Relaxed structures from a DFT study of the aqueous cleavage of the Si-H bond of Si(BH3⁻)(SiH3)(OH)-H (a cluster model of silicon with boron) by OH⁻; 3 further explicit waters

They can include metastable forms and fragments. Learned potentials proposed many of the starting structures.

The reactants' complex (1 B, 15 H, 5 O and 2 Si atoms, charge -2, singlet), relaxed in B3LYP-D4 in a continuum of water:
23
pbc="F F F"
B -0.402 1.456 1.666
Si -0.191 1.144 -0.311
O 0.733 -0.135 -0.798
Si -2.307 0.895 -1.374
H 0.323 2.388 -1.023
O 2.707 -0.815 0.725
O -0.305 -2.425 0.088
O 0.845 -1.495 2.653
O 0.805 -0.675 -3.34
H -1.112 2.46 1.833
H 0.707 1.638 2.19
H -0.963 0.482 2.195
H 3.208 -0.016 0.943
H -3.182 2.107 -1.265
H -2.245 0.594 -2.843
H -3.127 -0.218 -0.797
H 1.957 -0.502 0.104
H -0.049 -2.351 1.026
H 0.06 -1.572 -0.297
H 1.596 -1.274 2.048
H 0.268 -0.709 2.581
H 0.77 -0.453 -2.348
H -0.097 -0.524 -3.657

The products' complex (1 B, 15 H, 5 O and 2 Si atoms, charge -2, singlet), relaxed in B3LYP-D4 in a continuum of water:
23
pbc="F F F"
B 2.267 -0.012 0.909
Si 0.661 -0.84 0.061
O 1.08 -2.395 -0.539
Si -1.096 -1.337 1.619
H -0.074 2.663 1.817
O -0.071 -0.016 -1.151
O -1.963 1.698 -0.504
O -1.824 -1.43 -2.495
O 1.478 1.779 -2.269
H 1.937 1.087 1.383
H 2.701 -0.737 1.817
H 3.15 0.16 0.051
H 0.37 -2.85 -1.016
H -1.581 -0.145 2.385
H -2.331 -1.913 0.991
H -0.711 -2.328 2.677
H -1.631 2.176 0.27
H -1.228 1.044 -0.726
H -0.647 3.079 2.099
H -2.503 -1.657 -1.843
H -1.149 -0.883 -1.977
H 2.277 1.779 -1.721
H 0.887 1.078 -1.84

An intermediate (1 B, 15 H, 5 O and 2 Si atoms, charge -2, singlet), relaxed in B3LYP-D4 in a continuum of water:
23
pbc="F F F"
B 1.885 -0.759 -1.329
Si 0.468 0.228 -0.27
O 1.361 1.836 0.003
Si 0.195 -0.239 2.031
H -0.66 1.032 -0.842
O -0.835 -1.448 -3.139
O -3.32 -0.7 0.508
O -0.978 -1.28 -0.503
O 0.044 3.49 1.61
H 3.012 -0.386 -0.959
H 1.788 -1.988 -1.196
H 1.76 -0.472 -2.535
H 2.282 1.685 0.264
H 0.26 -1.705 2.334
H -1.125 0.197 2.595
H 1.212 0.383 2.941
H -0.629 -2.129 -0.195
H -3.137 -0.27 1.356
H -2.405 -0.935 0.14
H -0.955 -1.412 -2.139
H 0.096 -1.185 -3.232
H -0.874 3.19 1.548
H 0.554 2.868 1.009

An intermediate (1 B, 15 H, 5 O and 2 Si atoms, charge -2, singlet), relaxed in B3LYP-D4 in a continuum of water:
23
pbc="F F F"
B -3.07 0.761 -0.855
Si -1.143 0.285 -0.857
O -0.5 0.148 -2.413
Si -0.621 -1.799 0.184
H 2.26 0.926 -0.017
O -0.196 1.427 -0.041
O -0.18 1.232 2.756
O 2.229 -0.287 -2.167
O 2.317 0.001 2.286
H -3.719 -0.159 -1.371
H -3.23 1.807 -1.501
H -3.437 0.925 0.316
H 0.464 -0.057 -2.435
H -1.096 -1.875 1.6
H -1.283 -2.947 -0.514
H 0.832 -2.151 0.231
H 0.797 1.246 -0.037
H 0.685 0.767 2.745
H -0.341 1.378 1.797
H 2.29 0.193 -1.275
H 2.408 -1.215 -1.953
H 2.317 0.352 1.336
H 2.218 -0.958 2.185
